Relaxed surfaces of MgCuZn (Imma)

Miller indices refer to the conventional cell with roughly a = 5.1 Å, b = 5.0 Å, c = 7.1 Å. A slab's termination, or an adsorbate's site, needn't be the most stable one. Unless it was free, the lattice is the bulk crystal's, which may come from another functional.

A (211) slab (16 Cu, 16 Mg and 16 Zn atoms), relaxed in r2SCAN:
48
Lattice="8.6674 0 0 -2.7739 9.6176 0 0 0 22.8696" pbc="T T F"
Cu 1.47 1.74 7.523
Mg 5.74 3.091 8.017
Mg 4.363 7.873 8.036
Zn 3.722 1.089 8.124
Zn 7.918 1.143 8.123
Zn 2.295 5.936 8.224
Zn 6.565 5.987 8.217
Cu 2.984 3.446 8.341
Mg 0.102 3.912 8.426
Cu 1.638 8.238 8.413
Mg -1.272 8.741 8.395
Cu 5.822 0.474 9.281
Cu 4.437 5.23 9.312
Mg 0.078 6.576 10.1
Mg 1.469 1.761 10.154
Zn 6.635 4.603 10.338
Zn 5.21 9.426 10.331
Cu 7.28 2.197 10.38
Zn 2.228 4.584 10.36
Cu 5.889 7.014 10.395
Zn 0.848 9.438 10.36
Mg 4.42 2.623 10.655
Mg 3.023 7.435 10.685
Cu 0.092 3.947 11.448
Cu -1.306 8.772 11.421
Mg 5.807 0.478 12.215
Mg 4.43 5.284 12.184
Cu 2.947 0.905 12.49
Zn 2.244 3.293 12.539
Zn 6.605 3.282 12.51
Cu 1.565 5.705 12.474
Zn 0.819 8.117 12.531
Zn 5.225 8.135 12.51
Mg 0.091 1.341 12.716
Mg -1.292 6.143 12.77
Cu 4.405 2.628 13.589
Cu 3.017 7.489 13.558
Mg -1.316 8.807 14.443
Mg 0.058 3.978 14.475
Cu 5.816 4.481 14.457
Cu 4.469 9.273 14.529
Zn 5.158 6.783 14.646
Zn 2.309 1.959 14.747
Zn 6.506 2.013 14.746
Zn 0.888 6.732 14.652
Mg 3.091 4.846 14.834
Mg 4.488 0.011 14.853
Cu 0.09 1.361 15.347

A (211) slab with H added as an adsorbate (16 Cu, 1 H, 16 Mg and 16 Zn atoms), relaxed in r2SCAN with the first 25 atoms held:
49
Lattice="8.6674 0 0 -2.7739 9.6176 0 0 0 22.8696" pbc="T T F"
Cu 1.47 1.74 6.273
Mg 5.74 3.091 6.767
Mg 4.363 7.873 6.786
Zn 3.722 1.089 6.874
Zn 7.918 1.143 6.873
Zn 2.295 5.936 6.974
Zn 6.565 5.987 6.967
Cu 2.984 3.446 7.091
Mg -1.272 8.741 7.145
Mg 0.102 3.912 7.176
Cu 1.638 8.238 7.163
Cu 5.822 0.474 8.031
Cu 4.437 5.23 8.062
Mg 0.078 6.576 8.85
Mg 1.469 1.761 8.904
Cu 7.28 2.197 9.13
Zn 2.228 4.584 9.11
Zn 6.635 4.603 9.088
Cu 5.889 7.014 9.145
Zn 0.848 9.438 9.11
Zn 5.21 9.426 9.081
Mg 4.42 2.623 9.405
Mg 3.023 7.435 9.435
Cu 0.092 3.947 10.198
Cu -1.306 8.772 10.171
Mg 4.434 5.292 10.923
Mg 5.81 0.485 10.981
Cu 2.944 0.902 11.244
Cu 1.578 5.702 11.237
Zn 2.242 3.288 11.299
Zn 6.598 3.305 11.293
Zn 0.83 8.115 11.289
Zn 5.234 8.114 11.279
Mg 0.09 1.347 11.483
Mg -1.28 6.143 11.528
Cu 4.408 2.618 12.331
Cu 3.035 7.47 12.322
Mg -1.292 8.81 13.203
Mg 0.06 3.978 13.258
Cu 5.815 4.474 13.268
Cu 4.475 9.268 13.302
Zn 0.904 6.742 13.424
Zn 5.211 6.848 13.427
Zn 2.328 1.973 13.517
Zn 6.507 2.003 13.509
Mg 3.086 4.837 13.589
Mg 1.727 9.613 13.628
Cu 0.104 1.364 14.099
H 5.056 5.386 14.412

A (211) slab with H added as an adsorbate (16 Cu, 1 H, 16 Mg and 16 Zn atoms), relaxed in r2SCAN with the first 25 atoms held:
49
Lattice="8.6674 0 0 -2.7739 9.6176 0 0 0 22.8696" pbc="T T F"
Cu 1.47 1.74 6.273
Mg 5.74 3.091 6.767
Mg 4.363 7.873 6.786
Zn 3.722 1.089 6.874
Zn 7.918 1.143 6.873
Zn 2.295 5.936 6.974
Zn 6.565 5.987 6.967
Cu 2.984 3.446 7.091
Mg -1.272 8.741 7.145
Mg 0.102 3.912 7.176
Cu 1.638 8.238 7.163
Cu 5.822 0.474 8.031
Cu 4.437 5.23 8.062
Mg 0.078 6.576 8.85
Mg 1.469 1.761 8.904
Cu 7.28 2.197 9.13
Zn 2.228 4.584 9.11
Zn 6.635 4.603 9.088
Cu 5.889 7.014 9.145
Zn 0.848 9.438 9.11
Zn 5.21 9.426 9.081
Mg 4.42 2.623 9.405
Mg 3.023 7.435 9.435
Cu 0.092 3.947 10.198
Cu -1.306 8.772 10.171
Mg 4.431 5.292 10.93
Mg 5.829 0.468 11.001
Cu 2.947 0.894 11.25
Cu 1.577 5.702 11.245
Zn 2.25 3.296 11.279
Zn 6.599 3.283 11.255
Zn 0.821 8.108 11.296
Zn 5.223 8.135 11.273
Mg 0.102 1.35 11.48
Mg -1.291 6.13 11.553
Cu 4.405 2.618 12.35
Cu 3.022 7.49 12.33
Cu 5.832 4.452 13.224
Mg -1.318 8.786 13.231
Mg 0.066 3.922 13.27
Zn 0.891 6.715 13.431
Zn 5.139 6.73 13.389
Cu 4.494 9.198 13.398
Zn 2.302 1.977 13.492
Zn 6.528 1.995 13.458
Mg 4.49 0.007 13.616
Mg 3.093 4.821 13.594
Cu 0.114 1.296 14.144
H 5.678 9.329 14.581

A (211) slab with H added as an adsorbate (16 Cu, 1 H, 16 Mg and 16 Zn atoms), relaxed in r2SCAN with the first 25 atoms held:
49
Lattice="8.6674 0 0 -2.7739 9.6176 0 0 0 22.8696" pbc="T T F"
Cu 1.47 1.74 6.273
Mg 5.74 3.091 6.767
Mg 4.363 7.873 6.786
Zn 3.722 1.089 6.874
Zn 7.918 1.143 6.873
Zn 2.295 5.936 6.974
Zn 6.565 5.987 6.967
Cu 2.984 3.446 7.091
Mg -1.272 8.741 7.145
Mg 0.102 3.912 7.176
Cu 1.638 8.238 7.163
Cu 5.822 0.474 8.031
Cu 4.437 5.23 8.062
Mg 0.078 6.576 8.85
Mg 1.469 1.761 8.904
Cu 7.28 2.197 9.13
Zn 2.228 4.584 9.11
Zn 6.635 4.603 9.088
Cu 5.889 7.014 9.145
Zn 0.848 9.438 9.11
Zn 5.21 9.426 9.081
Mg 4.42 2.623 9.405
Mg 3.023 7.435 9.435
Cu 0.092 3.947 10.198
Cu -1.306 8.772 10.171
Mg 4.425 5.286 10.944
Mg 5.801 0.469 10.987
Zn 0.842 8.095 11.24
Cu 2.945 0.865 11.302
Zn 2.246 3.287 11.288
Zn 6.604 3.275 11.274
Cu 1.546 5.707 11.293
Zn 5.232 8.127 11.269
Mg 0.091 1.344 11.483
Mg -1.298 6.135 11.529
Cu 3.032 7.483 12.285
Cu 4.405 2.615 12.359
Mg 0.063 3.982 13.238
Cu 5.824 4.475 13.23
Mg -1.311 8.792 13.243
Cu 4.466 9.253 13.306
Zn 5.152 6.78 13.41
Zn 2.305 1.981 13.506
Zn 6.498 1.996 13.504
Zn 0.905 6.737 13.473
Mg 3.091 4.847 13.603
Mg 1.69 9.569 13.647
Cu 0.088 1.363 14.098
H 0.339 8.067 14.386

A (211) slab with H added as an adsorbate (16 Cu, 1 H, 16 Mg and 16 Zn atoms), relaxed in r2SCAN with the first 25 atoms held:
49
Lattice="8.6674 0 0 -2.7739 9.6176 0 0 0 22.8696" pbc="T T F"
Cu 1.47 1.74 6.273
Mg 5.74 3.091 6.767
Mg 4.363 7.873 6.786
Zn 3.722 1.089 6.874
Zn 7.918 1.143 6.873
Zn 2.295 5.936 6.974
Zn 6.565 5.987 6.967
Cu 2.984 3.446 7.091
Mg -1.272 8.741 7.145
Mg 0.102 3.912 7.176
Cu 1.638 8.238 7.163
Cu 5.822 0.474 8.031
Cu 4.437 5.23 8.062
Mg 0.078 6.576 8.85
Mg 1.469 1.761 8.904
Cu 7.28 2.197 9.13
Zn 2.228 4.584 9.11
Zn 6.635 4.603 9.088
Cu 5.889 7.014 9.145
Zn 0.848 9.438 9.11
Zn 5.21 9.426 9.081
Mg 4.42 2.623 9.405
Mg 3.023 7.435 9.435
Cu 0.092 3.947 10.198
Cu -1.306 8.772 10.171
Mg 5.816 0.485 10.949
Mg 4.429 5.296 10.958
Cu 1.57 5.701 11.23
Cu 2.954 0.901 11.251
Zn 2.246 3.29 11.303
Zn 6.613 3.277 11.266
Zn 0.824 8.11 11.29
Zn 5.221 8.157 11.288
Mg 0.098 1.343 11.473
Mg -1.29 6.144 11.548
Cu 4.434 2.62 12.336
Cu 3.023 7.478 12.302
Cu 5.828 4.485 13.236
Mg -1.312 8.801 13.216
Mg 0.092 3.98 13.256
Cu 4.469 9.275 13.326
Zn 0.902 6.73 13.421
Zn 5.162 6.783 13.416
Zn 2.379 1.976 13.526
Zn 6.56 2.087 13.505
Mg 3.103 4.842 13.608
Mg 1.708 9.61 13.613
Cu 0.169 1.382 14.082
H 6.385 0.514 14.434

A (211) slab with CH3 added as an adsorbate (1 C, 16 Cu, 3 H, 16 Mg and 16 Zn atoms), relaxed in r2SCAN with the first 25 atoms held:
52
Lattice="8.6674 0 0 -2.7739 9.6176 0 0 0 22.8696" pbc="T T F"
Cu 1.47 1.74 6.273
Mg 5.74 3.091 6.767
Mg 4.363 7.873 6.786
Zn 3.722 1.089 6.874
Zn 7.918 1.143 6.873
Zn 2.295 5.936 6.974
Zn 6.565 5.987 6.967
Cu 2.984 3.446 7.091
Mg -1.272 8.741 7.145
Mg 0.102 3.912 7.176
Cu 1.638 8.238 7.163
Cu 5.822 0.474 8.031
Cu 4.437 5.23 8.062
Mg 0.078 6.576 8.85
Mg 1.469 1.761 8.904
Cu 7.28 2.197 9.13
Zn 2.228 4.584 9.11
Zn 6.635 4.603 9.088
Cu 5.889 7.014 9.145
Zn 0.848 9.438 9.11
Zn 5.21 9.426 9.081
Mg 4.42 2.623 9.405
Mg 3.023 7.435 9.435
Cu 0.092 3.947 10.198
Cu -1.306 8.772 10.171
Mg 4.422 5.296 10.943
Mg 5.813 0.484 10.973
Cu 2.95 0.907 11.236
Cu 1.563 5.714 11.232
Zn 2.233 3.313 11.334
Zn 6.597 3.278 11.265
Zn 5.23 8.136 11.263
Zn 0.807 8.101 11.359
Mg 0.088 1.335 11.474
Mg -1.299 6.151 11.536
Cu 3.034 7.498 12.292
Cu 4.407 2.635 12.362
Mg 0.055 3.961 13.185
Cu 5.832 4.488 13.226
Mg -1.326 8.807 13.191
Cu 4.47 9.273 13.292
Zn 5.167 6.792 13.407
Zn 2.317 1.956 13.5
Zn 6.514 2.028 13.513
Zn 0.95 6.734 13.473
Mg 4.497 0.039 13.62
Mg 3.082 4.887 13.593
Cu 0.095 1.365 14.103
C 1.155 5.563 15.201
H 0.425 4.781 15.443
H 2.11 5.178 15.595
H 0.922 6.387 15.882

A (121) slab (16 Cu, 16 Mg and 16 Zn atoms), relaxed in r2SCAN:
48
Lattice="8.6401 0 0 2.8375 9.599 0 0 0 22.9133" pbc="T T F"
Zn 3.533 6.839 7.321
Mg 6.445 0.713 8.022
Mg 7.895 5.531 7.985
Zn 5.035 5.053 8.179
Zn 3.56 0.309 8.274
Cu 5.697 7.418 8.341
Cu 10.106 7.48 8.267
Cu 4.305 2.582 8.43
Cu 8.742 2.636 8.374
Mg 2.176 4.559 8.423
Mg 3.565 9.413 8.461
Zn 6.512 3.337 9.203
Zn 7.894 8.107 9.217
Mg 2.169 2.029 10.104
Mg 3.599 6.829 10.153
Zn 7.906 1.579 10.407
Cu 4.338 4.041 10.382
Cu 8.647 4.002 10.406
Zn 9.366 6.384 10.351
Cu 5.739 8.758 10.405
Cu 10.024 8.786 10.387
Mg 5.03 1.132 10.707
Mg 6.458 5.95 10.669
Zn 3.568 9.452 11.447
Zn 2.17 4.66 11.466
Mg 6.512 3.381 12.207
Mg 7.921 8.162 12.244
Cu 2.894 0.511 12.507
Cu 7.204 0.472 12.532
Zn 3.635 2.934 12.506
Cu 4.354 5.327 12.526
Cu 8.64 5.354 12.509
Zn 5.013 7.729 12.563
Mg 9.372 2.485 12.81
Mg 10.779 7.283 12.76
Zn 5.03 1.176 13.71
Zn 6.485 6.005 13.696
Cu 2.799 1.877 14.54
Cu 7.236 1.931 14.484
Mg 2.174 4.699 14.452
Mg 3.563 9.553 14.491
Zn 7.981 4.204 14.639
Cu 4.273 6.633 14.646
Cu 8.682 6.695 14.572
Zn 9.344 9.059 14.734
Mg 5.097 3.801 14.892
Mg 6.484 8.581 14.929
Zn 2.206 7.273 15.593

A (121) slab with H added as an adsorbate (16 Cu, 1 H, 16 Mg and 16 Zn atoms), relaxed in r2SCAN with the first 25 atoms held:
49
Lattice="8.6401 0 0 2.8375 9.599 0 0 0 22.9133" pbc="T T F"
Zn 3.533 6.839 6.071
Mg 7.895 5.531 6.735
Mg 6.445 0.713 6.772
Zn 5.035 5.053 6.929
Zn 3.56 0.309 7.024
Cu 10.106 7.48 7.017
Cu 8.742 2.636 7.124
Cu 5.697 7.418 7.091
Cu 4.305 2.582 7.18
Mg 2.176 4.559 7.173
Mg 3.565 9.413 7.211
Zn 6.512 3.337 7.953
Zn 7.894 8.107 7.967
Mg 2.169 2.029 8.854
Mg 3.599 6.829 8.903
Cu 4.338 4.041 9.132
Zn 9.366 6.384 9.101
Cu 10.024 8.786 9.137
Zn 7.906 1.579 9.157
Cu 8.647 4.002 9.156
Cu 5.739 8.758 9.155
Mg 6.458 5.95 9.419
Mg 5.03 1.132 9.457
Zn 2.17 4.66 10.216
Zn 3.568 9.452 10.197
Mg 6.493 3.376 10.977
Mg 7.919 8.153 11.005
Zn 3.646 2.915 11.208
Cu 2.853 0.54 11.349
Cu 7.209 0.471 11.28
Cu 4.334 5.304 11.326
Cu 8.628 5.342 11.279
Zn 5.024 7.724 11.307
Mg 10.781 7.275 11.533
Mg 9.359 2.486 11.572
Zn 5.041 1.157 12.411
Zn 6.468 5.996 12.486
Cu 7.219 1.931 13.239
Mg 3.566 9.576 13.249
Mg 2.161 4.698 13.277
Cu 2.859 1.964 13.366
Zn 7.965 4.196 13.425
Cu 4.267 6.658 13.402
Cu 8.671 6.681 13.351
Zn 9.349 9.061 13.484
Mg 5.041 3.758 13.689
Mg 6.484 8.598 13.696
H 3.119 3.214 14.372
Zn 2.197 7.278 14.363

A (121) slab with H added as an adsorbate (16 Cu, 1 H, 16 Mg and 16 Zn atoms), relaxed in r2SCAN with the first 25 atoms held:
49
Lattice="8.6401 0 0 2.8375 9.599 0 0 0 22.9133" pbc="T T F"
Zn 3.533 6.839 6.071
Mg 7.895 5.531 6.735
Mg 6.445 0.713 6.772
Zn 5.035 5.053 6.929
Zn 3.56 0.309 7.024
Cu 10.106 7.48 7.017
Cu 8.742 2.636 7.124
Cu 5.697 7.418 7.091
Cu 4.305 2.582 7.18
Mg 2.176 4.559 7.173
Mg 3.565 9.413 7.211
Zn 6.512 3.337 7.953
Zn 7.894 8.107 7.967
Mg 2.169 2.029 8.854
Mg 3.599 6.829 8.903
Cu 4.338 4.041 9.132
Zn 9.366 6.384 9.101
Cu 10.024 8.786 9.137
Zn 7.906 1.579 9.157
Cu 8.647 4.002 9.156
Cu 5.739 8.758 9.155
Mg 6.458 5.95 9.419
Mg 5.03 1.132 9.457
Zn 2.17 4.66 10.216
Zn 3.568 9.452 10.197
Mg 6.511 3.378 10.936
Mg 7.923 8.159 11.007
Cu 2.895 0.505 11.259
Cu 7.226 0.525 11.325
Zn 3.639 2.929 11.263
Cu 4.358 5.324 11.281
Cu 8.624 5.334 11.281
Zn 5.014 7.725 11.327
Mg 10.778 7.291 11.523
Mg 0.733 2.48 11.565
Zn 5.026 1.155 12.439
Zn 6.492 5.998 12.459
Mg 2.191 4.696 13.236
Cu 2.811 1.873 13.297
Cu 7.212 1.949 13.291
Cu 8.684 6.696 13.348
Mg 3.569 9.564 13.251
Zn 8.066 4.238 13.444
Cu 4.29 6.606 13.417
Zn 9.349 9.061 13.507
Mg 5.068 3.8 13.66
Mg 6.485 8.572 13.7
Zn 2.221 7.27 14.345
H 7.015 3.149 14.386

A (121) slab with CH3 added as an adsorbate (1 C, 16 Cu, 3 H, 16 Mg and 16 Zn atoms), relaxed in r2SCAN with the first 25 atoms held:
52
Lattice="8.6401 0 0 2.8375 9.599 0 0 0 22.9133" pbc="T T F"
Zn 3.533 6.839 6.071
Mg 7.895 5.531 6.735
Mg 6.445 0.713 6.772
Zn 5.035 5.053 6.929
Zn 3.56 0.309 7.024
Cu 10.106 7.48 7.017
Cu 8.742 2.636 7.124
Cu 5.697 7.418 7.091
Cu 4.305 2.582 7.18
Mg 2.176 4.559 7.173
Mg 3.565 9.413 7.211
Zn 6.512 3.337 7.953
Zn 7.894 8.107 7.967
Mg 2.169 2.029 8.854
Mg 3.599 6.829 8.903
Cu 4.338 4.041 9.132
Zn 9.366 6.384 9.101
Cu 10.024 8.786 9.137
Zn 7.906 1.579 9.157
Cu 8.647 4.002 9.156
Cu 5.739 8.758 9.155
Mg 6.458 5.95 9.419
Mg 5.03 1.132 9.457
Zn 2.17 4.66 10.216
Zn 3.568 9.452 10.197
Mg 6.498 3.378 10.957
Mg 7.916 8.167 11.02
Cu 2.912 0.52 11.203
Cu 7.221 0.478 11.286
Cu 4.354 5.324 11.267
Cu 8.621 5.36 11.264
Zn 3.585 2.921 11.353
Zn 5.008 7.754 11.367
Mg 10.774 7.287 11.526
Mg 9.363 2.485 11.563
Zn 5.056 1.173 12.406
Zn 6.48 6.021 12.48
Cu 7.228 1.94 13.232
Mg 2.167 4.698 13.209
Cu 8.676 6.702 13.328
Mg 3.558 9.567 13.297
Cu 2.811 1.722 13.384
Zn 7.994 4.204 13.417
Cu 4.255 6.588 13.402
Zn 9.351 9.067 13.497
Mg 5.121 3.809 13.638
Mg 6.462 8.656 13.698
Zn 2.193 7.251 14.348
C 2.305 0.649 15.099
H 1.285 0.462 15.463
H 2.589 1.594 15.586
H 5.741 9.495 15.643
